Relaxed structures: amorphous SiO2/HfO2 with an oxide layer of 75% Ba and 25% Mo

Each slab has the added oxide between SiO2 below and HfO2 above. Learned potentials melted, quenched and relaxed it. DFT then relaxed only its middle, for up to 12 steps.

A slab (Ba6Hf24Mo2O108Si24), relaxed in r2SCAN:
164
Lattice="10.5 0 0 0 10.5 0 0 0 30" pbc="T T F"
O 2.17 0.05 5.249
O 9.89 1.242 5.208
O 4.675 0.869 5.274
O 7.197 1.579 5.451
O 4.207 8.718 5.61
O 5.341 3.475 5.729
Si 0.76 0.581 5.901
Si 3.661 10.243 5.879
Si 5.706 1.906 5.994
O 4.379 6.017 5.988
O 2.787 3.875 6.09
Si 8.631 1.666 6.201
Si 4.265 4.461 6.443
Si 4.683 7.5 6.601
O 0.191 9.733 6.608
O 1.183 1.843 6.827
O 8.65 3.185 6.79
O 0.354 4.46 6.759
O 6.298 7.531 6.862
Si 1.56 3.396 7.038
O 8.454 5.859 7.165
O 8.646 0.603 7.444
Si 9.352 4.511 7.394
O 3.704 10.429 7.504
O 5.608 1.663 7.611
Si 7.62 7.162 7.749
O 8.622 8.437 7.746
Si 9.533 9.768 7.75
O 3.813 7.754 7.957
O 4.452 4.374 8.067
Si 4.726 0.668 8.534
O 2.054 3.38 8.583
O 5.685 9.878 8.942
O 9.582 4.357 8.99
Si 3.34 4.248 9.23
O 10.132 9.757 9.248
O 6.944 7.437 9.271
Si 3.37 7.386 9.462
O 3.905 1.281 9.743
O 3.029 5.798 9.657
Si 6.01 8.643 9.948
O 2.167 8.243 10.099
O 4.685 7.754 10.37
O 4.123 3.642 10.532
Si 9.707 4.399 10.594
Si 9.607 9.439 10.755
O 6.154 1.62 10.931
Si 4.567 2.09 11.027
O 0.54 5.269 11.003
O 8.988 7.973 11.028
O 8.611 0.177 11.088
O 8.42 5.313 11.078
O 6.4 9.443 11.322
O 9.756 3.027 11.39
Si 7.096 0.428 11.678
Si 1.852 8.607 11.691
O 0.454 9.507 11.678
Si 8.472 6.712 11.974
O 3.768 1.778 12.346
Ba 4.788 5.944 12.396
O 1.721 7.128 12.424
O 2.894 9.492 12.447
Ba 1.261 1.624 12.523
Si 0.717 5.849 12.521
O 7.083 6.868 12.681
O 9.734 6.339 13.008
O 7.122 0.815 13.205
O 5.747 3.752 13.317
O 1.282 4.644 13.439
Ba 8.192 3.478 13.471
Ba 4.7 10.389 13.937
O 3.571 4.545 14.357
Si 4.961 3.708 14.711
Si 2.031 4.35 14.972
O 1.485 2.787 15.206
O 4.635 2.254 15.375
O 5.939 4.465 15.799
O 1.339 5.589 15.78
O 9.455 4.104 15.851
O 10.038 7.832 15.96
O 6.095 10.217 16.123
O 9.617 0.76 16.189
O 3.089 0.01 16.292
O 5.686 7.539 16.539
Hf 10.367 2.507 16.71
O 3.044 4.103 16.707
Hf 9.924 6.01 16.693
O 2.75 7.701 16.698
Hf 3.209 2.055 16.953
Ba 6.876 2.03 17.147
Hf 9.916 9.441 17.156
Si 2.858 9.208 17.264
Mo 6.117 9.06 17.401
Hf 6.166 5.561 17.474
O 8.087 6.046 17.481
O 7.936 8.786 17.546
Hf 2.569 5.886 17.595
O 1.445 2.118 17.934
O 1.401 9.511 17.976
O 0.675 5.421 18.299
O 4.217 9.174 18.254
O 4.489 1.893 18.388
O 4.386 5.866 18.39
O 9.617 3.003 18.49
O 9.956 7.667 18.535
O 6.208 3.943 18.653
O 6.355 10.368 18.812
O 9.718 10.491 18.88
O 6.305 7.236 19.02
Mo 8.149 7.462 19.32
Hf 0.824 3.394 19.642
O 2.801 3.797 19.604
O 2.483 6.913 19.608
O 2.818 0.319 19.904
Hf 0.93 10.393 19.919
Hf 4.702 3.453 19.992
Hf 4.688 0.011 20.087
Hf 0.538 6.786 20.097
O 8.763 6.1 20.169
Hf 4.46 6.925 20.235
O 8.12 8.735 20.444
Ba 8.248 1.291 20.508
O 0.461 1.726 20.73
O 5.545 1.739 20.792
O 5.288 5.225 20.833
O 0.609 8.668 20.828
O 5.154 8.703 20.827
O 0.55 4.973 20.856
O 4.261 3.426 22.465
O 9.512 3.419 22.461
O 4.253 6.935 22.469
O 9.505 6.929 22.462
O 4.252 10.433 22.466
O 9.502 10.43 22.46
O 1.539 3.427 22.654
O 6.788 3.428 22.653
O 1.532 6.929 22.661
O 6.78 6.93 22.663
O 1.53 10.43 22.66
O 6.779 10.428 22.662
Hf 0.417 1.679 22.946
Hf 5.667 1.68 22.949
Hf 0.423 5.175 22.945
Hf 5.671 5.177 22.95
Hf 0.416 8.68 22.947
Hf 5.665 8.681 22.954
Hf 3.004 3.427 24.048
Hf 8.256 3.424 24.045
Hf 8.255 6.927 24.047
Hf 8.252 10.428 24.047
Hf 3.002 6.929 24.051
Hf 3 10.431 24.05
O 4.295 1.68 24.423
O 9.546 1.674 24.419
O 4.299 5.178 24.419
O 9.55 5.174 24.413
O 4.294 8.685 24.427
O 9.546 8.679 24.417
O 1.853 1.683 24.475
O 7.105 1.681 24.474
O 1.859 5.177 24.474
O 7.111 5.175 24.474
O 1.853 8.68 24.474
O 7.106 8.678 24.477

A slab (Ba6Hf24Mo2O108Si24), relaxed in r2SCAN:
164
Lattice="10.5 0 0 0 10.5 0 0 0 30" pbc="T T F"
O 2.688 8.373 5.235
O 8.114 7.74 5.332
O 5.634 8.903 5.274
O 8.917 5.226 5.567
O 0.233 7.231 5.556
O 9.83 2.774 5.779
O 2.514 5.866 5.904
Si 4.132 8.754 5.936
O 7.098 3.295 5.983
Si 9.237 6.753 5.995
O 1.936 1.716 6.055
Si 1.753 7.309 6.082
Si 7.04 8.724 6.078
O 4.581 2.198 6.244
O 4.945 4.82 6.225
Si 8.638 3.799 6.28
O 7.721 10.191 6.298
O 3.812 10.216 6.544
Si 0.407 1.832 6.606
Si 5.612 3.394 6.648
O 10.269 0.332 6.651
Si 3.354 1.25 6.756
Si 3.883 5.871 6.8
O 4.424 7.41 6.824
Si 8.854 0.055 7.41
O 9.16 6.843 7.618
O 6.888 8.104 7.6
O 1.863 7.658 7.701
O 8.757 3.938 7.907
O 0.353 2.418 8.145
O 3.043 1.366 8.324
O 8.46 1.379 8.26
O 5.71 3.415 8.253
O 3.432 5.638 8.355
Si 8.254 7.881 8.472
O 9.001 9.326 8.455
Si 9.342 2.672 8.738
Si 2.546 6.866 8.98
Si 5.894 3.162 9.796
Si 2.644 1.529 9.892
O 1.667 5.849 9.892
O 7.927 7.312 9.894
O 2.922 8.138 9.948
O 1.796 0.167 10.165
O 6.353 1.681 10.153
O 9.161 2.874 10.303
O 2.063 3.018 10.273
O 3.984 1.325 10.831
O 5.576 4.25 10.829
Si 1.97 9.181 10.82
Si 1.772 4.573 10.916
O 0.473 8.559 11.074
Si 5.473 0.792 11.263
O 0.209 4.667 11.431
Ba 6.214 6.917 11.449
O 5.975 9.759 11.391
Si 9.525 3.636 11.688
O 2.738 4.837 12.143
O 8.159 4.258 12.284
O 2.692 9.335 12.266
O 10.42 0.198 12.363
Si 10.149 9.095 12.387
O 8.574 8.867 12.601
O 5.809 1.266 12.764
O 10.116 2.662 12.805
Ba 4.503 3.486 13.345
Hf 6.949 9.979 13.275
Si 9.917 1.239 13.482
O 0.568 8.593 13.69
O 6.916 5.842 13.824
Si 2.212 8.974 13.795
O 8.385 0.872 13.859
Si 7.942 4.586 13.896
O 6.273 8.314 14.164
Ba 1.319 5.588 14.407
O 2.976 7.764 14.445
O 7.076 3.296 14.598
O 2.646 2.537 14.664
O 9.306 4.753 14.661
O 2.418 10.329 14.722
O 0.29 1.198 14.828
O 6.332 0.243 15.197
Si 1.875 1.33 15.318
Mo 7.053 7.14 15.515
O 8.764 7.364 15.568
Mo 7.149 1.765 15.699
O 6.709 5.65 16.335
O 8.664 1.508 16.445
Ba 10.14 9.577 16.513
Ba 3.979 9.118 16.565
O 1.377 4.928 16.808
O 1.799 1.185 16.926
O 6.513 8.216 16.927
O 6.207 2.112 17.148
O 1.565 8.239 17.221
Ba 9.221 4.828 17.261
Hf 1.974 4.858 18.59
O 8.427 7.011 18.66
O 8.269 2.9 18.813
O 3.141 3.076 18.765
O 3.21 6.618 18.77
O 5.8 10.166 18.774
O 8.361 10.158 18.758
O 0.57 10.123 18.858
O 3.07 10.077 18.868
Hf 7.113 8.506 18.962
Hf 7.08 1.319 19.07
Hf 1.773 1.368 19.05
O 0.555 3.409 19.1
Hf 1.717 8.25 19.145
O 0.617 6.255 19.3
O 5.427 4.841 20.068
O 5.545 8.08 20.125
O 5.55 1.634 20.298
Hf 4.391 10.109 20.309
Hf 9.521 3.019 20.35
Hf 4.301 3.244 20.39
Hf 4.344 6.472 20.401
Hf 9.484 6.751 20.355
Hf 9.714 10.139 20.38
O 0.305 1.375 20.552
O 0.239 8.386 20.61
O 3.035 1.316 20.78
O 8.24 1.294 20.828
O 8.771 4.884 20.799
O 3.093 8.387 20.841
O 8.193 8.461 20.817
O 2.941 4.857 20.86
O 4.198 3.128 22.493
O 9.449 3.121 22.495
O 4.204 6.621 22.493
O 9.453 6.623 22.492
O 4.203 10.119 22.495
O 9.452 10.12 22.494
O 1.673 3.122 22.69
O 6.923 3.122 22.689
O 1.679 6.624 22.684
O 6.928 6.623 22.692
O 1.676 10.122 22.69
O 6.926 10.121 22.686
Hf 2.789 1.372 22.979
Hf 8.04 1.372 22.979
Hf 2.792 4.873 22.977
Hf 8.04 4.872 22.978
Hf 2.795 8.373 22.979
Hf 8.045 8.372 22.98
Hf 0.203 3.121 24.079
Hf 5.452 3.122 24.076
Hf 0.21 6.622 24.074
Hf 5.457 6.622 24.078
Hf 0.207 10.12 24.078
Hf 5.46 10.12 24.077
O 4.163 1.378 24.448
O 9.413 4.875 24.449
O 1.353 1.371 24.506
O 6.603 1.37 24.502
O 9.412 1.373 24.452
O 1.353 4.872 24.5
O 4.16 4.875 24.453
O 6.602 4.871 24.503
O 1.36 8.37 24.502
O 4.168 8.371 24.453
O 6.609 8.373 24.504
O 9.419 8.373 24.452

A slab (Ba6Hf24Mo2O108Si24), relaxed in r2SCAN:
164
Lattice="10.5 0 0 0 10.5 0 0 0 30" pbc="T T F"
O 8.064 9.692 5.196
O 6.904 7.275 5.437
O 8.141 2.042 5.637
O 1.685 6.778 5.707
O 9.667 7.594 5.711
O 1.143 9.414 5.7
O 4.306 6.373 5.833
Si 8.178 8.204 5.901
O 1.596 1.596 6.014
O 2.412 4.269 6.074
Si 8.206 0.493 6.19
Si 0.683 7.931 6.234
O 10.346 3.455 6.389
Si 2.838 5.842 6.36
Si 5.647 7.048 6.489
Si 0.858 0.258 6.582
Si 1.409 3.101 6.647
O 9.749 0.4 6.705
Si 8.802 3.103 6.713
O 8.108 4.556 6.888
O 5.395 8.51 7.218
O 6.993 0.261 7.285
O 7.948 8.412 7.521
O 6.148 6.028 7.637
O 0.767 7.976 7.865
O 2.857 6.079 7.954
Si 6.639 9.309 7.954
O 8.52 2.298 8.11
O 1.36 10.481 8.105
O 1.627 2.932 8.234
Si 7.375 5.182 8.206
Si 0.899 9.18 8.956
O 6.852 3.969 9.139
O 8.357 6.091 9.198
O 3.678 4.032 9.416
Si 3.228 5.583 9.404
Si 2.614 2.805 9.536
O 6.23 9.309 9.464
O 9.856 9.584 9.451
O 6.246 1.593 9.69
Si 7.642 2.516 9.658
O 3.561 1.547 9.954
O 4.304 6.521 10.119
O 1.826 5.678 10.21
O 1.713 8.871 10.327
O 8.72 1.251 10.415
Si 9.08 6.178 10.64
Si 5.021 1.521 10.722
O 10.227 7.326 10.733
Si 9.13 10.263 10.733
O 1.569 3.099 10.768
O 9.937 4.774 10.88
Si 6.164 9.351 11.033
Si 1.031 4.587 11.075
O 7.611 3.24 11.277
O 5.206 0.061 11.523
Si 0.665 8.392 11.492
O 7.769 9.498 11.475
Si 4.889 6.518 11.628
O 5.658 7.968 11.674
O 5.108 2.66 11.883
O 5.772 5.216 11.858
O 10.196 9.688 11.94
O 8.195 6.505 11.957
Si 6.354 3.717 12.196
O 1.37 4.989 12.618
O 3.663 6.502 12.701
O 1.357 7.697 12.778
Si 2.149 6.308 13.243
O 2.258 0.02 13.275
Hf 8.044 8.094 13.326
O 6.823 3.733 13.744
Ba 9.277 4.565 13.739
O 0.431 2.271 13.886
O 6.374 7.767 14.151
Mo 1.029 0.664 14.306
O 9.098 7.073 14.508
Ba 4.863 9.863 14.7
O 1.997 6.052 14.796
O 10.27 9.829 14.764
O 7.69 9.973 14.755
O 1.865 0.949 15.798
Si 8.926 10.027 15.772
Ba 6.963 2.492 16.04
Ba 1.812 3.647 15.975
Ba 6.836 6.396 16.076
Ba 1.189 7.908 16.206
O 9.182 0.967 16.494
O 4.714 1.345 16.492
O 4.47 4.667 16.501
O 3.98 8.2 16.47
O 8.855 4.502 16.59
O 8.976 8.796 16.828
O 2.637 5.8 17.888
O 3.063 3.119 18.221
Mo 4.121 4.837 18.194
O 0.358 3.12 18.257
O 8.084 6.66 18.348
Hf 4.236 8.483 18.338
O 5.651 9.952 18.273
O 3.084 10.169 18.314
Hf 4.3 1.331 18.368
O 5.536 3.272 18.356
O 5.243 6.416 18.419
O 0.115 6.58 18.358
O 0.368 9.952 18.353
Hf 9.718 1.293 18.472
Hf 9.35 4.817 18.47
O 8.25 2.633 18.764
Hf 9.334 8.355 18.825
O 8.421 10.369 19.114
O 2.633 8.082 19.589
Hf 1.68 10.037 19.847
Hf 1.68 3.081 19.897
Hf 1.511 6.392 19.89
Hf 6.741 6.512 19.922
O 2.762 1.356 20.049
Hf 6.714 3.205 19.951
O 7.956 4.832 19.991
Hf 6.709 9.904 19.967
O 2.774 4.806 20.12
O 5.714 1.292 20.227
O 0.207 1.302 20.311
O 0.187 4.764 20.319
O 7.902 8.219 20.259
O 5.39 8.274 20.317
O 5.462 4.817 20.407
O 0.213 8.287 20.39
O 1.354 3.039 22.019
O 6.61 3.035 22.027
O 1.358 6.534 22.019
O 6.609 6.529 22.024
O 1.354 10.032 22.018
O 6.603 10.038 22.026
O 4.08 3.035 22.212
O 9.33 3.039 22.223
O 4.082 6.535 22.22
O 9.331 6.538 22.215
O 4.078 10.038 22.221
O 9.324 10.035 22.21
Hf 5.194 1.287 22.51
Hf 10.44 1.285 22.499
Hf 5.196 4.784 22.507
Hf 10.445 4.789 22.504
Hf 5.192 8.286 22.507
Hf 10.444 8.289 22.5
Hf 2.606 3.034 23.603
Hf 7.858 3.036 23.613
Hf 2.606 6.534 23.606
Hf 7.859 6.535 23.608
Hf 2.603 10.035 23.605
Hf 7.858 10.034 23.607
O 1.307 1.285 23.971
O 3.749 1.29 24.031
O 6.56 1.289 23.986
O 9.002 1.281 24.027
O 1.309 4.79 23.981
O 3.751 4.781 24.026
O 6.561 4.785 23.985
O 9.004 4.79 24.032
O 1.311 8.287 23.976
O 3.752 8.284 24.031
O 6.563 8.285 23.977
O 9.005 8.288 24.028

A slab (Ba6Hf24Mo2O108Si24), relaxed in r2SCAN:
164
Lattice="10.5 0 0 0 10.5 0 0 0 30" pbc="T T F"
O 3.106 8.949 5.179
O 0.48 10.253 5.209
O 5.95 8.423 5.331
O 4.925 0.256 5.66
O 8.492 9.428 5.767
O 8.967 1.576 5.909
Si 4.584 9.181 5.857
Si 1.683 9.349 5.903
O 7.892 6.78 6.006
Si 9.61 0.079 6.087
Si 7.364 8.308 6.175
O 0.907 7.991 6.296
O 6.48 2.259 6.423
O 8.209 4.13 6.599
O 10.202 5.732 6.718
Si 8.014 2.541 6.831
Si 5.309 1.259 6.864
Si 8.597 5.654 6.95
O 3.987 2.076 7.233
O 2.145 10.183 7.215
Si 0.682 6.831 7.374
O 4.511 8.769 7.452
O 10.131 0.107 7.644
O 2.105 6.207 7.746
O 7.072 8.589 7.758
O 5.833 0.377 8.127
Si 1.116 0.447 8.208
O 1.533 2.036 8.193
O 8.243 2.182 8.403
Si 3.064 2.583 8.431
Si 5.747 9.278 8.397
O 3.358 4.165 8.498
O 8.265 6.064 8.499
O 0.012 7.313 8.779
Si 2.675 5.5 9.066
O 4.045 6.29 9.496
Si 9.147 6.909 9.575
O 1.375 0.021 9.75
O 3.658 1.972 9.84
O 5.339 8.606 9.794
Si 7.638 1.753 9.852
O 7.608 0.115 9.965
O 6.239 2.58 9.958
O 2.632 8.296 10.086
O 1.663 5.425 10.298
O 8.189 8.003 10.311
Si 4.107 7.654 10.385
O 9.561 5.779 10.676
Si 2.208 9.662 10.844
Si 4.849 2.456 10.874
O 8.524 2.246 11.122
O 0.301 3.398 11.119
Si 7.776 9.437 11.087
Si 0.404 5.001 11.184
Ba 6.399 5.48 11.317
O 3.624 10.062 11.541
O 4.541 3.81 11.624
O 4.384 7.257 11.892
O 5.31 1.34 11.976
O 1.169 9.347 12.04
O 6.407 9.449 11.958
O 9.034 9.708 11.999
Si 9.809 2.514 12.08
Si 5.045 10.293 12.364
O 0.019 1.18 12.608
O 0.582 5.461 12.739
Si 10.385 10.056 12.824
O 9.434 3.507 13.311
O 6.266 5.112 13.735
O 8.646 6.008 13.684
Ba 2.463 7.314 13.678
Si 9.874 5.004 13.836
O 4.83 10.03 13.931
O 10.345 9.42 14.246
O 3.059 1.419 14.426
Ba 4.249 3.548 14.441
O 6.741 7.9 14.617
Si 3.663 0.082 14.984
Mo 7.022 6.248 14.951
O 2.705 9.248 15.144
O 0.111 5.036 15.257
O 5.854 1.843 15.83
O 2.843 5.516 16.137
O 5.695 5.654 16.18
O 8.293 6.264 16.235
Ba 8.998 8.942 16.17
O 4.037 0.169 16.612
O 8.969 2.158 16.655
O 0.979 7.527 16.905
O 0.774 10.488 16.948
Hf 1.027 5.508 16.95
Hf 2.167 9.118 17.105
Mo 5.147 1.75 17.425
O 4.241 3.264 17.464
Hf 10.403 1.64 17.634
O 1.069 3.385 17.55
Hf 4.268 5.874 17.585
O 4.047 7.858 17.634
Ba 7.927 4.284 17.851
O 6.49 9.668 18.126
O 6.544 2.175 18.485
O 10.311 5.359 18.798
O 9.382 0.193 18.934
O 2.544 5.433 18.898
O 4.409 0.79 19.017
O 5.739 5.479 18.953
Hf 4.758 9.172 19.141
O 2.588 9.562 19.061
O 8.871 7.703 19.331
Hf 1.304 3.814 19.524
Hf 7.857 9.353 19.483
O 10.118 2.609 19.658
O 2.546 2.433 20.155
O 4.104 7.535 20.3
O 6.358 8.318 20.323
Hf 2.691 0.479 20.471
Hf 9.778 6.388 20.481
Ba 5.341 2.621 20.716
Hf 5.946 6.385 20.714
O 0.901 7.513 20.691
Hf 9.683 1.013 20.757
Hf 2.55 6.489 20.776
O 7.842 5.471 21.067
O 0.817 0.046 21.18
O 7.979 0.013 21.165
O 0.929 4.958 21.191
O 4.317 10.228 21.22
O 4.347 5.146 21.285
O 2.605 1.164 22.858
O 6.106 1.163 22.861
O 9.606 1.164 22.861
O 2.607 6.415 22.867
O 6.106 6.411 22.864
O 9.61 6.415 22.864
O 2.61 3.888 23.056
O 6.109 3.885 23.058
O 9.61 3.888 23.061
O 2.61 9.136 23.059
O 6.11 9.135 23.055
O 9.608 9.136 23.058
Hf 0.859 5.003 23.349
Hf 4.36 5.002 23.346
Hf 7.859 5 23.346
Hf 4.36 10.249 23.341
Hf 0.858 10.251 23.342
Hf 7.86 10.251 23.344
Hf 2.609 2.413 24.444
Hf 6.108 2.413 24.447
Hf 9.609 2.413 24.447
Hf 6.108 7.664 24.448
Hf 9.608 7.664 24.448
Hf 2.608 7.665 24.451
O 0.858 1.118 24.814
O 4.358 1.117 24.812
O 7.859 1.117 24.818
O 0.858 6.369 24.822
O 4.36 6.368 24.82
O 7.859 6.368 24.817
O 0.861 3.558 24.871
O 4.358 3.559 24.871
O 7.857 3.558 24.873
O 0.858 8.812 24.871
O 4.36 8.81 24.872
O 7.857 8.809 24.872

A slab (Ba6Hf24Mo2O108Si24), relaxed in r2SCAN:
164
Lattice="10.5 0 0 0 10.5 0 0 0 30" pbc="T T F"
O 5.563 3.87 5.212
O 8.309 4.967 5.226
O 2.836 3.386 5.446
O 0.028 6.51 5.486
O 0.514 9.245 5.601
O 0.252 3.848 5.71
O 1.137 1.319 5.904
Si 7.028 4.199 5.914
Si 9.777 5.136 5.948
O 6.629 0.207 6.106
O 9.182 0.542 6.125
O 7.637 2.713 6.122
Si 4.324 3.213 6.088
O 4.456 1.588 6.217
Si 1.472 2.885 6.183
Si 0.607 7.782 6.316
O 4.326 9.26 6.266
Si 0.201 0.11 6.437
Si 7.81 1.194 6.622
O 2.194 7.564 6.634
Si 5.103 0.162 6.658
O 6.644 5.121 7.209
Si 3.623 8.075 7.205
O 4.559 6.758 7.418
O 4.365 4.037 7.511
O 9.522 5.233 7.535
O 10.154 7.907 7.639
O 1.792 2.909 7.774
Si 5.218 5.362 7.977
O 0.399 10.289 8.058
O 7.838 1.337 8.224
O 5.194 0.178 8.266
O 3.38 8.829 8.63
Si 10.381 8.952 8.871
Si 9.49 4.778 9.073
Si 1.863 3.522 9.294
O 8.371 3.652 9.292
O 5.743 5.77 9.448
Si 4.514 9.696 9.364
Si 7.755 2.202 9.584
O 0.401 4.159 9.578
O 8.942 8.751 9.677
O 2.93 4.712 9.766
O 9.11 6.088 9.905
O 5.596 8.606 9.877
O 0.975 8.623 10.014
O 6.228 2.455 10.127
O 2.195 2.213 10.182
Si 5.698 7.074 10.429
O 3.799 0.021 10.528
Si 8.693 7.446 10.66
O 8.586 1.463 10.778
Si 3.074 5.64 11.142
Si 2.995 1.262 11.204
O 4.278 6.773 11.164
O 7.158 7.211 11.185
O 1.635 6.404 11.276
Si 0.904 7.833 11.434
Si 5.715 2.56 11.674
O 9.833 7.581 11.838
O 4.183 2.093 11.915
O 1.93 0.678 12.256
Si 8.232 1.152 12.337
O 5.793 4.023 12.33
O 6.631 1.491 12.499
O 3.227 4.78 12.464
O 1.689 8.579 12.611
O 8.511 10.228 12.979
O 9.101 2.091 13.403
Si 1.943 9.993 13.394
Mo 4.654 4.349 13.914
Ba 5.778 9.859 14.309
O 3.209 10.028 14.305
O 0.554 10.17 14.269
Ba 1.333 5.388 14.381
O 4.897 5.954 14.498
Mo 9.612 0.744 14.687
O 3.253 3.662 14.684
O 5.83 3.404 14.95
O 10.391 1.887 15.73
O 8.415 10.463 15.652
O 5.349 1.107 16.087
O 2.842 6.414 16.09
O 5.855 8.283 16.301
Si 5.602 2.657 16.453
O 0.135 5.934 16.487
Ba 2.755 0.956 16.731
Ba 8.398 7.186 16.658
O 6.387 5.609 16.932
Hf 4.737 6.779 16.859
O 0.215 8.723 17.217
O 6.96 2.915 17.285
O 4.326 3.307 17.253
Hf 1.466 7.09 17.467
O 3.289 8.187 17.827
Ba 10.19 3.67 18.144
Ba 6.832 10.188 18.09
O 1.979 2.581 18.621
Hf 6.725 4.418 18.646
O 8.439 5.634 18.737
O 9.169 0.632 18.764
O 1.948 5.428 18.794
O 4.775 5.725 18.807
O 4.599 0.518 18.902
Hf 3.438 3.913 19.134
Hf 10.349 9.509 19.081
O 1.761 10.39 19.052
O 0.866 7.719 19.468
O 8.698 8.324 19.532
Hf 3.573 9.314 19.493
O 5.441 8.389 19.627
O 8.027 3.17 19.689
O 5.375 3.311 19.731
Hf 8.66 6.581 20.449
Hf 1.63 1.481 20.46
Hf 8.783 1.588 20.534
Hf 5.016 1.535 20.605
O 0.03 2.615 20.571
Hf 1.708 6.385 20.623
Hf 4.977 6.73 20.578
O 3.245 2.673 20.777
O 3.208 7.81 20.802
O 6.867 0.638 20.897
O 6.827 5.783 20.896
O 10.422 0.019 21.018
O 3.427 5.277 21.015
O 10.346 5.629 21.042
O 3.417 0.143 21.118
O 1.618 1.38 22.692
O 5.123 1.378 22.692
O 8.622 1.382 22.693
O 1.627 6.631 22.706
O 5.126 6.63 22.706
O 8.629 6.635 22.712
O 1.622 4.104 22.897
O 5.125 4.103 22.894
O 8.625 4.107 22.901
O 5.125 9.349 22.89
O 1.627 9.351 22.889
O 8.626 9.354 22.898
Hf 3.375 5.219 23.186
Hf 6.875 5.221 23.191
Hf 10.375 5.222 23.193
Hf 3.376 10.467 23.172
Hf 6.874 10.467 23.176
Hf 10.377 10.469 23.174
Hf 1.622 2.629 24.28
Hf 5.123 2.629 24.279
Hf 8.622 2.629 24.282
Hf 1.628 7.884 24.288
Hf 5.126 7.883 24.288
Hf 8.628 7.886 24.294
O 3.373 1.336 24.644
O 6.872 1.334 24.649
O 10.37 1.334 24.649
O 3.373 3.777 24.71
O 6.872 3.776 24.713
O 10.373 3.776 24.715
O 3.378 6.588 24.661
O 6.876 6.588 24.666
O 10.383 6.588 24.669
O 3.376 9.033 24.708
O 6.874 9.031 24.71
O 10.38 9.032 24.708

A slab (Ba6Hf24Mo2O108Si24), relaxed in r2SCAN:
164
Lattice="10.5 0 0 0 10.5 0 0 0 30" pbc="T T F"
O 8.124 0.929 5.278
O 7.974 6.078 5.422
O 0.269 1.223 5.55
O 9.106 3.44 5.478
O 7.489 8.835 5.495
O 5.513 0.102 5.591
Si 9.298 1.867 5.916
Si 7.098 10.354 5.94
O 2.879 0.58 6.09
O 4.642 2.486 6.183
Si 8.251 4.642 6.2
O 5.643 7.14 6.215
Si 7.268 7.373 6.175
O 6.774 4.021 6.4
O 4.247 4.987 6.437
O 1.047 9.253 6.354
Si 1.318 0.357 6.47
Si 4.408 0.924 6.474
O 2.831 7.26 6.534
Si 5.257 3.793 6.869
Si 4.265 6.544 6.857
Si 1.547 7.996 7.261
O 9.171 1.807 7.536
O 0.276 7.023 7.543
O 7.22 0.104 7.551
O 9.016 5.047 7.59
O 8.074 7.434 7.609
O 1.049 0.831 8.007
O 4.71 0.629 8.064
Si 9.333 6.546 8.164
O 5.75 8.758 8.368
O 5.366 3.629 8.482
O 4.401 6.579 8.479
Si 6.03 10.327 8.605
Si 10.263 1.562 8.688
O 2.059 8.61 8.668
O 2.837 3.448 9.041
O 0.222 2.928 9.396
Si 4.966 7.759 9.425
Si 4.368 3.53 9.733
O 9.432 0.722 9.835
O 9.353 6.505 9.768
O 6.645 0.516 9.962
Si 1.573 3.53 10.028
O 1.482 5.12 10.205
Si 2.199 8.756 10.27
O 7.935 8.902 10.342
Si 8.126 0.02 10.439
O 6.037 7.101 10.438
O 3.868 8.493 10.383
O 4.936 4.754 10.693
O 4.398 2.305 10.796
O 1.66 10.04 10.963
O 1.529 7.501 11.12
Si 6.025 5.755 11.323
Si 9.008 6.171 11.311
O 1.884 2.752 11.418
O 7.622 5.286 11.384
Si 1.304 5.974 11.554
O 10.296 5.493 12.014
Si 7.927 8.751 11.999
Si 3.372 2.277 12.098
O 8.34 10.389 12.108
O 8.937 7.529 12.214
O 2.353 5.648 12.725
O 3.203 0.902 12.822
Ba 0.476 0.88 12.885
O 5.652 6.077 12.862
O 6.715 8.486 13.008
O 3.712 3.438 13.158
Ba 3.295 8.996 13.378
Si 6.237 7.194 14.006
Ba 6.543 3.85 14.417
Mo 2.529 4.638 14.358
O 1.151 9.631 14.526
O 1.192 3.366 14.71
O 8.987 2.937 14.85
O 7.361 6.406 14.823
O 5.016 7.786 14.806
O 4.038 4.744 15.212
O 1.702 5.916 15.217
Si 10.355 2.991 15.724
O 3.168 0.655 16.02
O 0.181 1.461 16.162
O 5.693 1.904 16.172
Hf 1.246 10.148 16.393
Ba 8.114 0.718 16.587
Ba 9.501 6.637 16.636
Ba 3.834 6.732 16.867
O 10.197 4.015 16.978
O 10.012 9.275 16.985
Mo 4.189 1.607 17.097
O 3.172 3.066 17.167
O 2.435 8.804 17.226
O 4.253 0.319 18.472
O 8.165 2.627 18.707
O 1.928 5.529 18.667
O 1.25 0.181 18.765
O 4.991 2.614 18.788
O 8.151 5.16 18.793
O 4.574 8.007 18.844
O 4.904 5.181 18.877
O 8.351 10.482 18.859
O 1.253 3.002 19.094
Hf 9.879 3.791 19.094
O 9.092 7.617 19.101
Hf 10.012 9.359 19.06
Hf 3.123 3.901 19.197
Hf 2.937 9.082 19.241
Hf 6.548 3.877 19.309
O 1.098 8.135 19.531
Hf 4.866 1.174 20.433
Hf 8.173 1.189 20.425
Hf 1.288 1.4 20.411
Hf 1.529 6.405 20.416
Hf 8.165 6.483 20.413
Hf 4.9 6.706 20.384
O 3.138 2.394 20.582
O 9.908 2.398 20.578
O 6.626 7.624 20.568
O 6.543 2.477 20.734
O 10.142 5.278 20.654
O 3.124 7.645 20.801
O 3.099 10.406 20.837
O 3.105 5.072 20.903
O 6.581 5.099 20.897
O 10.065 10.363 20.878
O 6.476 10.487 20.887
O 1.322 1.032 22.536
O 4.822 1.039 22.532
O 8.322 1.039 22.535
O 1.326 6.282 22.54
O 4.823 6.29 22.537
O 8.322 6.291 22.54
O 1.324 3.756 22.73
O 4.823 3.764 22.733
O 8.326 3.765 22.728
O 1.323 9.006 22.721
O 4.824 9.013 22.735
O 8.322 9.013 22.733
Hf 3.073 4.877 23.022
Hf 6.574 4.882 23.018
Hf 10.076 4.88 23.021
Hf 3.072 10.126 23.014
Hf 6.572 10.129 23.02
Hf 10.074 10.128 23.015
Hf 1.322 2.288 24.121
Hf 4.822 2.291 24.118
Hf 8.323 2.295 24.117
Hf 1.323 7.543 24.119
Hf 4.822 7.541 24.124
Hf 8.322 7.545 24.124
O 3.071 0.996 24.486
O 6.57 1.001 24.489
O 10.072 0.998 24.488
O 6.575 3.442 24.543
O 10.073 3.441 24.547
O 3.075 6.249 24.494
O 6.571 6.25 24.492
O 10.073 6.251 24.493
O 3.068 8.691 24.545
O 10.076 8.693 24.544
O 3.071 3.438 24.55
O 6.573 8.692 24.552
